Relaxed structures: P63mc GaN(0001)A on P-6m2 GaSe(0001)

4 cells of GaN(0001)A on 3 of GaSe(0001), with [2-1-10] along [1-100]; the film is strained by +2.3% and +2.3% in the plane and −1.1% along its normal. The learned potential PET-MAD placed the film on the substrate, for up to three pairs of terminations. DFT then relaxed up to 6 Å on each side of the interface, with the rest of the substrate held and the rest of the film rigid, and the same atoms of each slab alone.

The strained slab of P63mc GaN(0001)A alone (36 Ga and 36 N atoms), relaxed in r2SCAN+rVV10:
72
Lattice="0 6.5122 0 -5.6397 -3.2561 0 0 0 35.84" pbc="T T F"
N -2.229 3.543 6.777
Ga -1.397 2.103 7.856
Ga -3.893 3.544 7.856
Ga -1.397 4.984 7.856
N -0.349 0.288 8.272
Ga -4.109 0.288 8.466
N -3.19 -1.304 8.702
N -3.19 1.879 8.702
N -0.306 3.544 8.702
Ga -0.349 0.289 10.381
Ga -3.159 -1.357 10.632
Ga -3.159 1.934 10.632
Ga -0.369 3.545 10.632
N -4.109 0.289 11.204
N -1.274 1.892 11.165
N -4.138 3.545 11.165
N -1.274 5.198 11.165
Ga -4.109 0.29 13.131
Ga -1.289 1.918 13.131
Ga -4.109 3.546 13.131
Ga -1.289 5.174 13.131
N -3.169 -1.338 13.737
N -0.349 0.29 13.737
N -3.169 1.918 13.737
N -0.349 3.546 13.737
Ga -3.168 -1.336 15.697
Ga -0.348 0.292 15.697
Ga -3.168 1.92 15.697
Ga -0.348 3.548 15.697
N -4.108 0.292 16.3
N -1.288 1.92 16.3
N -4.108 3.548 16.3
N -1.288 5.176 16.3
Ga -4.109 0.29 18.259
Ga -1.289 1.918 18.259
Ga -4.109 3.546 18.259
Ga -1.289 5.174 18.259
N -3.169 -1.338 18.865
N -0.349 0.29 18.865
N -3.169 1.918 18.865
N -0.349 3.546 18.865
Ga -3.168 -1.336 20.824
Ga -0.348 0.292 20.824
Ga -3.168 1.92 20.824
Ga -0.348 3.548 20.824
N -4.108 0.292 21.428
N -1.288 1.92 21.428
N -4.108 3.548 21.428
N -1.288 5.176 21.428
Ga -4.109 0.29 23.387
Ga -1.289 1.918 23.387
Ga -4.109 3.546 23.387
Ga -1.289 5.174 23.387
N -3.169 -1.338 23.993
N -0.349 0.29 23.993
N -3.169 1.918 23.993
N -0.349 3.546 23.993
Ga -3.184 -1.365 25.945
Ga -0.316 0.289 25.945
Ga -3.185 1.945 25.945
Ga -0.349 3.546 25.945
N -4.108 3.546 26.522
N -4.125 0.29 26.55
N -1.28 1.932 26.55
N -1.28 5.16 26.55
Ga -3.825 0.287 28.477
Ga -1.43 1.669 28.476
Ga -4.107 3.544 28.541
Ga -1.426 5.411 28.479
N -3.181 -1.366 29.042
N -0.319 0.286 29.042
N -3.183 1.94 29.044

The interface (60 Ga, 36 N and 24 Se atoms), relaxed in r2SCAN+rVV10:
120
Lattice="0 6.5122 0 -5.6397 -3.2561 0 0 0 67.2" pbc="T T F"
Se -3.761 -2.167 7.446
Se -1.881 1.089 7.446
Se -0.001 4.345 7.446
Ga -3.762 0.003 8.608
Ga -0.002 0.003 8.608
Ga -1.882 3.259 8.608
Ga -3.759 0 11.049
Ga -5.639 3.256 11.049
Ga -1.879 3.256 11.049
Se -3.76 -2.171 12.21
Se -1.88 1.085 12.21
Se 0 4.341 12.21
Se -3.76 0 15.477
Se 0 0 15.477
Se -1.88 3.256 15.477
Ga -1.88 -1.085 16.634
Ga -3.76 2.171 16.634
Ga 0 2.171 16.634
Ga -1.88 -1.085 19.065
Ga -3.76 2.171 19.065
Ga 0 2.171 19.065
Se -3.76 0 20.223
Se 0 0 20.223
Se -1.88 3.256 20.223
Se -3.76 -2.171 23.489
Se -1.88 1.085 23.489
Se 0 4.341 23.489
Ga -3.76 0 24.648
Ga 0 0 24.648
Ga -1.88 3.256 24.648
Ga -3.76 0 27.08
Ga 0 0 27.08
Ga -1.88 3.256 27.08
Se -3.76 -2.171 28.238
Se -1.88 1.085 28.238
Se 0 4.341 28.238
Se -3.76 0 31.505
Se 0 0 31.505
Se -1.88 3.256 31.505
Ga -5.61 -1.072 32.584
Ga -1.852 5.408 32.635
Ga -3.811 2.169 32.78
Ga -0.773 1.929 34.794
Ga -1.772 5.257 35.091
Ga -3.318 1.866 35.208
Se -3.732 -0.42 36.124
Se -0.193 0.185 36.357
Se -1.227 3.493 36.578
N -4.132 2.828 36.666
Ga -3.644 2.674 38.522
Ga -3.591 -0.599 38.609
Ga -0.779 0.98 38.724
Ga -0.778 4.254 38.788
N -2.672 1.048 39.196
N -5.456 -0.655 39.279
N -5.485 2.618 39.323
N -2.697 4.284 39.259
Ga -5.474 -0.637 41.243
Ga -2.677 1.024 41.194
Ga -2.69 4.268 41.216
Ga -5.483 2.626 41.257
N -3.601 -0.606 41.82
N -0.798 1.003 41.817
N -3.606 2.637 41.827
N -0.798 4.248 41.814
Ga -3.61 -0.622 43.781
Ga -0.79 1.006 43.781
Ga -3.61 2.634 43.781
Ga -0.79 4.262 43.781
N -5.491 -0.622 44.386
N -2.671 1.006 44.386
N -5.491 2.634 44.386
N -2.671 4.262 44.386
Ga -5.49 -0.62 46.346
Ga -2.67 1.008 46.346
Ga -5.49 2.636 46.346
Ga -2.67 4.264 46.346
N -3.609 -0.619 46.95
N -0.789 1.009 46.95
N -3.609 2.637 46.95
N -0.789 4.265 46.95
Ga -3.61 -0.622 48.908
Ga -0.79 1.006 48.908
Ga -3.61 2.634 48.908
Ga -0.79 4.262 48.908
N -5.491 -0.622 49.514
N -2.671 1.006 49.514
N -5.491 2.634 49.514
N -2.671 4.262 49.514
Ga -5.49 -0.62 51.474
Ga -2.67 1.008 51.474
Ga -5.49 2.636 51.474
Ga -2.67 4.264 51.474
N -3.609 -0.619 52.078
N -0.789 1.009 52.078
N -3.609 2.637 52.078
N -0.789 4.265 52.078
Ga -3.61 -0.622 54.036
Ga -0.79 1.006 54.036
Ga -3.61 2.634 54.036
Ga -0.79 4.262 54.036
N -5.491 -0.622 54.642
N -2.671 1.006 54.642
N -5.491 2.634 54.642
N -2.671 4.262 54.642
Ga -5.457 -0.622 56.594
Ga -2.686 0.979 56.594
Ga -5.49 2.635 56.595
Ga -2.686 4.29 56.594
N -3.609 -0.622 57.171
N -0.781 0.992 57.2
N -3.627 2.635 57.2
N -0.782 4.277 57.2
Ga -0.927 1.243 59.129
Ga -3.326 2.631 59.126
Ga -0.932 4.013 59.126
Ga -3.608 -0.623 59.19
N -5.461 -0.625 59.692
N -2.682 0.979 59.692
N -2.684 4.285 59.693

The interface (60 Ga, 36 N and 24 Se atoms), relaxed in r2SCAN+rVV10:
120
Lattice="0 6.5122 0 -5.6397 -3.2561 0 0 0 69.12" pbc="T T F"
Se -3.761 -2.167 7.303
Se -1.881 1.089 7.303
Se -0.001 4.345 7.303
Ga -3.762 0.003 8.465
Ga -0.002 0.003 8.465
Ga -1.882 3.259 8.465
Ga -3.759 0 10.906
Ga -5.639 3.256 10.906
Ga -1.879 3.256 10.906
Se -3.76 -2.171 12.066
Se -1.88 1.085 12.066
Se 0 4.341 12.066
Se -3.76 0 15.333
Se 0 0 15.333
Se -1.88 3.256 15.333
Ga -1.88 -1.085 16.491
Ga -3.76 2.171 16.491
Ga 0 2.171 16.491
Ga -1.88 -1.085 18.922
Ga -3.76 2.171 18.922
Ga 0 2.171 18.922
Se -3.76 0 20.079
Se 0 0 20.079
Se -1.88 3.256 20.079
Se -3.76 -2.171 23.346
Se -1.88 1.085 23.346
Se 0 4.341 23.346
Ga -3.76 0 24.504
Ga 0 0 24.504
Ga -1.88 3.256 24.504
Ga -3.76 0 26.936
Ga 0 0 26.936
Ga -1.88 3.256 26.936
Se -3.76 -2.171 28.094
Se -1.88 1.085 28.094
Se 0 4.341 28.094
Se -3.76 0 31.361
Se 0 0 31.361
Se -1.88 3.256 31.361
Ga -3.759 2.17 32.513
Ga 0 2.173 32.517
Ga -1.88 5.425 32.524
Ga -0.016 2.147 34.95
Ga -3.755 2.192 34.941
Ga -1.862 5.417 34.962
Se -3.759 0.006 36.083
Se -5.636 3.246 36.121
Se -1.879 3.252 36.124
Ga -3.712 0.15 39.09
Ga -0.816 1.83 39.157
Ga -3.71 3.5 39.158
N -5.55 -3.028 39.405
N -2.772 -1.428 39.384
N -5.549 0.177 39.382
N -2.75 1.821 39.377
Ga -5.586 -3.091 41.339
Ga -2.701 -1.423 41.323
Ga -5.581 0.241 41.322
Ga -2.749 1.822 41.446
N -3.685 0.198 41.957
N -0.868 1.832 41.953
N -3.681 3.455 41.953
N -0.865 5.084 41.984
Ga -3.685 0.2 43.922
Ga -0.865 1.829 43.922
Ga -3.685 3.457 43.922
Ga -0.865 5.085 43.922
N -5.565 -3.056 44.528
N -2.745 -1.428 44.528
N -5.565 0.2 44.528
N -2.745 1.828 44.528
Ga -5.564 -3.054 46.487
Ga -2.744 -1.426 46.487
Ga -5.564 0.202 46.487
Ga -2.744 1.83 46.487
N -3.684 0.203 47.091
N -0.864 1.831 47.091
N -3.684 3.459 47.091
N -0.864 5.087 47.091
Ga -3.685 0.2 49.05
Ga -0.865 1.829 49.05
Ga -3.685 3.457 49.05
Ga -0.865 5.085 49.05
N -5.565 -3.056 49.656
N -2.745 -1.428 49.656
N -5.565 0.2 49.656
N -2.745 1.828 49.656
Ga -5.564 -3.054 51.615
Ga -2.744 -1.426 51.615
Ga -5.564 0.202 51.615
Ga -2.744 1.83 51.615
N -3.684 0.203 52.219
N -0.864 1.831 52.219
N -3.684 3.459 52.219
N -0.864 5.087 52.219
Ga -3.685 0.2 54.178
Ga -0.865 1.829 54.178
Ga -3.685 3.457 54.178
Ga -0.865 5.085 54.178
N -5.565 -3.056 54.783
N -2.745 -1.428 54.783
N -5.565 0.2 54.783
N -2.745 1.828 54.783
Ga -5.566 0.2 56.748
Ga -5.561 -3.056 56.774
Ga -2.747 -1.433 56.773
Ga -2.747 1.832 56.774
N -3.697 0.2 57.304
N -0.859 1.838 57.306
N -3.686 3.456 57.299
N -0.859 5.074 57.306
Ga -3.644 0.197 59.313
Ga -0.887 1.791 59.315
Ga -0.886 5.117 59.316
Ga -3.687 3.454 59.359
N -5.564 -3.059 59.707
N -2.75 -1.434 59.708
N -2.75 1.828 59.706
N -5.565 0.197 59.882
Ga -5.551 0.2 61.814

The strained slab of P63mc GaN(0001)A alone (36 Ga and 36 N atoms), relaxed in r2SCAN+rVV10:
72
Lattice="0 6.5122 0 -5.6397 -3.2561 0 0 0 35.84" pbc="T T F"
Ga -3.709 0.157 6.591
Ga -0.809 1.828 6.592
Ga -3.712 3.504 6.591
N -5.549 -3.031 6.834
N -2.774 -1.426 6.834
N -5.548 0.175 6.834
N -2.743 1.83 6.817
Ga -5.584 -3.091 8.77
Ga -2.7 -1.426 8.772
Ga -5.584 0.239 8.771
Ga -2.743 1.83 8.891
N -3.682 0.203 9.4
N -0.865 1.83 9.4
N -3.682 3.457 9.4
N -0.863 5.086 9.429
Ga -3.683 0.203 11.368
Ga -0.863 1.831 11.368
Ga -3.683 3.459 11.368
Ga -0.863 5.087 11.368
N -5.563 -3.053 11.973
N -2.743 -1.425 11.973
N -5.563 0.203 11.973
N -2.743 1.831 11.973
Ga -5.562 -3.051 13.933
Ga -2.742 -1.423 13.933
Ga -5.562 0.205 13.933
Ga -2.742 1.833 13.933
N -3.682 0.205 14.537
N -0.862 1.833 14.537
N -3.682 3.461 14.537
N -0.862 5.089 14.537
Ga -3.683 0.203 16.495
Ga -0.863 1.831 16.495
Ga -3.683 3.459 16.495
Ga -0.863 5.087 16.495
N -5.563 -3.053 17.101
N -2.743 -1.425 17.101
N -5.563 0.203 17.101
N -2.743 1.831 17.101
Ga -5.562 -3.051 19.061
Ga -2.742 -1.423 19.061
Ga -5.562 0.205 19.061
Ga -2.742 1.833 19.061
N -3.682 0.205 19.665
N -0.862 1.833 19.665
N -3.682 3.461 19.665
N -0.862 5.089 19.665
Ga -3.683 0.203 21.623
Ga -0.863 1.831 21.623
Ga -3.683 3.459 21.623
Ga -0.863 5.087 21.623
N -5.563 -3.053 22.229
N -2.743 -1.425 22.229
N -5.563 0.203 22.229
N -2.743 1.831 22.229
Ga -5.559 -3.054 24.219
Ga -2.745 -1.43 24.219
Ga -5.564 0.202 24.194
Ga -2.745 1.835 24.219
N -3.695 0.202 24.75
N -3.683 3.458 24.744
N -0.857 1.84 24.752
N -0.857 5.077 24.751
Ga -3.642 0.2 26.759
Ga -0.884 1.794 26.76
Ga -3.685 3.456 26.805
Ga -0.884 5.119 26.761
N -5.562 -3.056 27.152
N -2.747 -1.432 27.153
N -2.748 1.831 27.151
N -5.563 0.199 27.327
Ga -5.549 0.202 29.259
